Relaxed point defects in TiAl13O7N9 (Pm)

Each is one defect in a periodic cell, named by the atoms that it adds and removes. Nearby atoms may have rearranged, and its site needn't be the most stable one. Unless it was free, the lattice is the bulk crystal's, which may come from another functional.

One N vacancy (Al104N71O56Ti8, net moment 1 μB), relaxed in r2SCAN:
239
Lattice="10.7006 0 0.0198 21.4012 -12.2387 0.0395 12.4481 0 -18.9436" pbc="T T T"
Al 31.178 -10.708 -18.884
Al 36.526 -10.709 -18.881
Ti 28.502 -9.04 -18.902
Ti 33.852 -9.04 -18.889
Al 25.827 -7.649 -18.899
Al 31.176 -7.648 -18.884
Ti 28.502 -6.257 -18.902
Ti 33.852 -6.257 -18.888
Al 20.475 -4.59 -18.907
Al 25.827 -4.591 -18.902
Ti 17.802 -2.925 -18.921
Ti 23.151 -2.925 -18.91
Al 15.125 -1.531 -18.919
Al 20.479 -1.53 -18.902
Ti 17.802 -0.138 -18.918
Ti 23.152 -0.137 -18.91
O 37.289 -12.229 -17.873
O 42.643 -12.229 -17.852
O 34.908 -10.708 -17.902
O 40.261 -10.706 -17.889
O 31.941 -9.189 -17.874
O 37.292 -9.185 -17.873
O 26.591 -6.109 -17.889
O 31.939 -6.109 -17.877
O 24.211 -4.59 -17.917
O 29.558 -4.59 -17.906
O 21.241 -3.069 -17.895
O 26.592 -3.074 -17.893
O 29.686 -7.649 -17.826
O 35.04 -7.649 -17.818
O 18.989 -1.533 -17.848
O 24.337 -1.531 -17.842
Al 29.467 -10.706 -16.132
Al 34.81 -10.708 -16.125
Al 26.755 -9.174 -16.111
Al 32.103 -9.178 -16.09
Al 24.127 -7.65 -16.08
Al 29.477 -7.65 -16.068
Al 21.402 -6.121 -16.113
Al 26.753 -6.121 -16.105
Al 18.763 -4.59 -16.147
Al 24.114 -4.589 -16.139
Al 16.055 -3.062 -16.131
Al 21.403 -3.058 -16.11
Al 13.422 -1.531 -16.106
Al 18.78 -1.533 -16.093
Al 10.701 -0.002 -16.127
Al 16.053 -0.002 -16.132
N 33.893 -12.235 -15.512
N 39.247 -12.236 -15.519
N 31.228 -10.709 -15.456
N 36.577 -10.706 -15.471
N 28.541 -9.184 -15.521
N 33.892 -9.183 -15.511
N 23.193 -6.116 -15.536
N 28.542 -6.116 -15.524
N 20.527 -4.589 -15.482
N 25.88 -4.589 -15.473
N 17.841 -3.062 -15.54
N 23.192 -3.063 -15.531
N 15.193 -1.534 -15.486
N 20.544 -1.53 -15.452
N 25.896 -7.65 -15.449
N 31.244 -7.65 -15.438
Al 33.883 -12.235 -13.613
Al 39.249 -12.235 -13.632
Al 31.237 -10.71 -13.562
Al 36.579 -10.697 -13.591
Al 28.53 -9.185 -13.621
Al 33.88 -9.183 -13.611
Al 25.894 -7.65 -13.568
Al 31.242 -7.652 -13.557
Al 23.183 -6.116 -13.64
Al 28.532 -6.116 -13.626
Al 20.534 -4.587 -13.592
Al 25.886 -4.588 -13.583
Al 17.829 -3.061 -13.641
Al 23.18 -3.063 -13.631
Al 15.186 -1.542 -13.616
Al 20.544 -1.528 -13.567
N 13.389 -1.529 -13.051
N 37.483 -12.235 -12.989
N 29.432 -10.714 -13.007
N 34.792 -10.71 -13.005
N 29.431 -7.651 -13.023
N 24.085 -7.648 -13.035
N 21.43 -6.116 -12.956
N 18.733 -4.588 -13.037
N 24.087 -4.59 -13.029
N 16.075 -3.057 -12.951
N 18.729 -1.525 -13.033
N 32.135 -12.235 -12.917
N 26.775 -9.189 -12.932
N 32.129 -9.183 -12.922
N 26.779 -6.116 -12.938
N 21.429 -3.063 -12.941
Al 24.067 -7.648 -11.172
Al 29.415 -7.649 -11.158
Al 18.717 -4.59 -11.173
Al 24.069 -4.59 -11.168
Al 13.371 -1.524 -11.184
Al 18.71 -1.527 -11.164
Al 37.481 -12.237 -11.13
Al 29.412 -10.712 -11.139
Al 34.774 -10.715 -11.14
Al 26.764 -9.191 -10.995
Al 32.113 -9.181 -10.987
Al 21.416 -6.118 -11.035
Al 26.766 -6.118 -11.013
Al 21.413 -3.06 -11.005
Al 16.063 -3.05 -11.013
Al 10.723 0.001 -11.015
O 20.476 -7.644 -10.76
O 15.13 -4.585 -10.75
O 20.477 -4.595 -10.752
O 9.771 -1.525 -10.772
O 15.146 -1.489 -10.755
O 31.172 -10.714 -10.725
O 36.548 -10.75 -10.708
O 25.83 -7.654 -10.738
N 23.236 -9.178 -10.524
N 28.578 -9.177 -10.503
N 17.877 -6.12 -10.525
N 23.227 -6.12 -10.52
N 12.536 -3.058 -10.543
N 17.878 -3.061 -10.523
N 7.129 -0.001 -10.52
N 12.541 -0.001 -10.524
Al 23.117 -9.157 -8.626
Al 28.473 -9.203 -8.602
Al 17.772 -6.12 -8.627
Al 23.127 -6.119 -8.619
Al 12.418 -3.081 -8.645
Al 17.773 -3.037 -8.622
Al 7.088 -0.002 -8.585
Al 12.465 0 -8.611
N 26.672 -9.274 -8.311
N 32.033 -9.164 -8.323
N 21.342 -6.12 -8.303
N 26.687 -6.12 -8.295
N 21.334 -3.075 -8.343
N 15.971 -2.965 -8.334
N 10.666 0 -8.341
O 29.431 -10.699 -8.16
O 24.038 -7.643 -8.155
O 18.667 -4.584 -8.161
O 24.039 -4.596 -8.164
O 18.732 -1.542 -8.171
O 34.679 -10.657 -8.105
O 29.366 -7.655 -8.131
O 13.277 -1.581 -8.133
Al 25.826 -10.856 -7.797
Al 31.248 -10.707 -7.784
Al 25.874 -7.687 -7.801
Al 20.51 -7.648 -7.796
Al 15.172 -4.552 -7.824
Al 20.508 -4.591 -7.799
Al 9.85 -1.533 -7.821
Al 15.133 -1.379 -7.816
N 20.446 -7.652 -5.851
N 25.802 -7.661 -5.855
N 15.098 -4.578 -5.879
N 20.443 -4.587 -5.856
N 9.757 -1.532 -5.871
N 15.114 -1.508 -5.857
N 25.81 -10.731 -5.841
N 31.155 -10.707 -5.836
O 23.125 -9.182 -5.657
O 28.48 -9.187 -5.656
O 17.777 -6.114 -5.676
O 23.129 -6.114 -5.665
O 12.425 -3.067 -5.678
O 17.78 -3.061 -5.677
O 28.485 -12.233 -5.627
O 33.826 -12.233 -5.64
Al 24.037 -7.651 -5.254
Al 18.683 -7.65 -5.258
Al 15.976 -6.115 -5.275
Al 21.328 -6.116 -5.25
Al 13.345 -4.588 -5.253
Al 10.629 -3.065 -5.258
Al 15.981 -3.053 -5.265
Al 7.994 -1.532 -5.274
Al 13.338 -1.528 -5.282
Al 26.688 -12.235 -5.191
Al 32.032 -12.235 -5.223
Al 24.047 -10.711 -5.239
Al 29.403 -10.706 -5.213
Al 21.33 -9.181 -5.238
Al 26.682 -9.192 -5.245
Al 18.691 -4.589 -5.238
N 24.027 -10.708 -3.37
N 18.657 -7.649 -3.401
N 24.011 -7.648 -3.395
N 16 -6.116 -3.367
N 13.325 -4.591 -3.389
N 18.672 -4.59 -3.375
N 10.652 -3.065 -3.359
N 16.003 -3.062 -3.359
N 7.962 -1.532 -3.416
N 13.312 -1.531 -3.418
N 26.708 -12.235 -3.307
N 32.053 -12.235 -3.321
N 29.378 -10.707 -3.35
N 21.352 -9.181 -3.339
N 26.704 -9.184 -3.339
N 21.352 -6.116 -3.346
Al 20.427 -7.648 -2.763
Al 25.78 -7.649 -2.76
Al 12.443 -3.057 -2.757
Al 9.731 -1.531 -2.779
Al 15.077 -1.534 -2.771
Al 7.098 -0.003 -2.754
Al 12.443 -0.003 -2.758
Al 25.79 -10.705 -2.694
Al 31.144 -10.708 -2.683
Al 23.143 -9.176 -2.736
Al 28.49 -9.175 -2.721
Al 17.786 -6.122 -2.745
Al 23.141 -6.122 -2.736
Al 15.091 -4.59 -2.724
Al 20.439 -4.591 -2.706
Al 17.79 -3.058 -2.741
O 23.315 -12.227 -0.964
O 17.966 -9.19 -0.968
O 23.314 -9.191 -0.963
O 14.861 -7.648 -1.032
O 20.209 -7.648 -1.016
O 12.613 -6.107 -0.982
O 17.963 -6.106 -0.972
O 9.642 -4.591 -0.959
O 14.995 -4.591 -0.956
O 7.265 -3.074 -0.988
O 12.614 -3.073 -0.983
O 4.16 -1.532 -1.045
O 9.51 -1.53 -1.034
O 28.67 -12.226 -0.943
O 20.345 -10.708 -0.936
O 25.694 -10.706 -0.928
